Relaxed structures: I4/mmm Pt2Si(112) on P6/mmm NdGa2(10-11)

2 cells of Pt2Si(112) on 2 of NdGa2(10-11), with [11-1] along [1-210]; the film is strained by +3.8% and +1.4% in the plane and −2.5% along its normal. The learned potential PET-MAD placed the film on the substrate, for up to three pairs of terminations. DFT then relaxed up to 6 Å on each side of the interface, with the rest of the substrate held and the rest of the film rigid, and the same atoms of each slab alone.

The interface (20 Ga, 10 Nd, 24 Pt and 12 Si atoms), relaxed in r2SCAN+rVV10:
66
Lattice="4.232 0 0 0 11.2889 0 0 0 38.4" pbc="T T F"
Ga 2.11 3.839 7.3
Ga 4.226 9.483 7.3
Nd 4.227 1.673 7.521
Nd 2.111 7.317 7.521
Ga 4.226 4.878 8.029
Ga 2.11 10.523 8.029
Ga 2.111 1.019 9.819
Ga 4.226 6.664 9.819
Nd 2.122 4.206 10.502
Nd 0.006 9.851 10.502
Ga 4.226 1.763 10.858
Ga 2.111 7.407 10.858
Ga 0 3.31 12.803
Ga 2.116 8.955 12.803
Nd 2.116 0.885 13.267
Nd 0 6.529 13.267
Ga 2.116 4.104 13.732
Ga 0 9.748 13.732
Ga 0.033 0.037 15.58
Ga 2.086 5.685 15.581
Nd 0.003 3.241 16.041
Nd 2.116 8.887 16.044
Ga 2.157 0.82 16.508
Ga 4.194 6.456 16.512
Ga 2.099 2.351 18.439
Ga 0.024 7.995 18.438
Nd 0.132 0.044 18.872
Nd 1.988 5.69 18.879
Ga 4.144 3.457 19.068
Ga 2.212 9.105 19.067
Pt 3.062 1.83 21.03
Pt 3.296 7.476 21.031
Si 1.187 3.343 21.222
Si 0.942 8.988 21.221
Pt 3.282 4.614 21.273
Pt 3.082 10.258 21.273
Si 3.089 0.558 23.083
Pt 0.991 1.916 23.115
Si 3.28 6.201 23.084
Pt 1.143 7.561 23.115
Pt 1.165 4.79 23.174
Pt 0.971 10.434 23.173
Pt 3.17 1.966 25.071
Si 1.087 3.345 25.078
Pt 3.235 4.755 25.074
Pt 3.205 7.61 25.07
Si 1.058 8.992 25.078
Pt 3.14 10.4 25.073
Si 3.191 0.53 27.024
Pt 1.076 1.924 27.024
Pt 1.077 4.779 27.023
Si 3.191 6.174 27.024
Pt 1.076 7.568 27.024
Pt 1.077 10.423 27.023
Pt 3.229 1.966 28.961
Si 1.107 3.355 29.02
Pt 3.229 4.739 28.963
Pt 3.229 7.61 28.961
Si 1.107 8.999 29.02
Pt 3.229 10.383 28.963
Pt 1.124 1.878 30.835
Pt 1.123 4.832 30.837
Pt 1.124 7.522 30.835
Pt 1.123 10.477 30.837
Si 3.236 0.534 30.969
Si 3.236 6.179 30.969

The strained slab of I4/mmm Pt2Si(112) alone (24 Pt and 12 Si atoms), relaxed in r2SCAN+rVV10:
36
Lattice="4.232 0 0 0 11.2889 0 0 0 23.04" pbc="T T F"
Si 1.113 3.306 6.617
Si 1.113 8.951 6.618
Pt 3.229 1.982 6.772
Pt 3.229 4.63 6.772
Pt 3.229 7.627 6.772
Pt 3.229 10.275 6.772
Si 3.23 0.484 8.586
Pt 1.114 1.864 8.627
Pt 1.114 4.748 8.628
Si 3.23 6.128 8.586
Pt 1.114 7.508 8.627
Pt 1.114 10.392 8.628
Si 1.117 3.305 10.539
Si 1.117 8.95 10.539
Pt 3.232 1.912 10.556
Pt 3.232 4.699 10.557
Pt 3.232 7.557 10.556
Pt 3.232 10.344 10.556
Si 3.232 0.484 12.502
Pt 1.118 1.878 12.502
Pt 1.119 4.733 12.501
Si 3.232 6.129 12.502
Pt 1.118 7.523 12.502
Pt 1.119 10.377 12.501
Pt 3.271 1.92 14.439
Pt 3.271 4.693 14.442
Pt 3.271 7.564 14.439
Pt 3.271 10.337 14.442
Si 1.149 3.309 14.498
Si 1.149 8.954 14.498
Pt 1.166 1.832 16.313
Pt 1.165 4.787 16.316
Pt 1.166 7.476 16.313
Pt 1.165 10.431 16.316
Si 3.277 0.489 16.447
Si 3.277 6.133 16.447
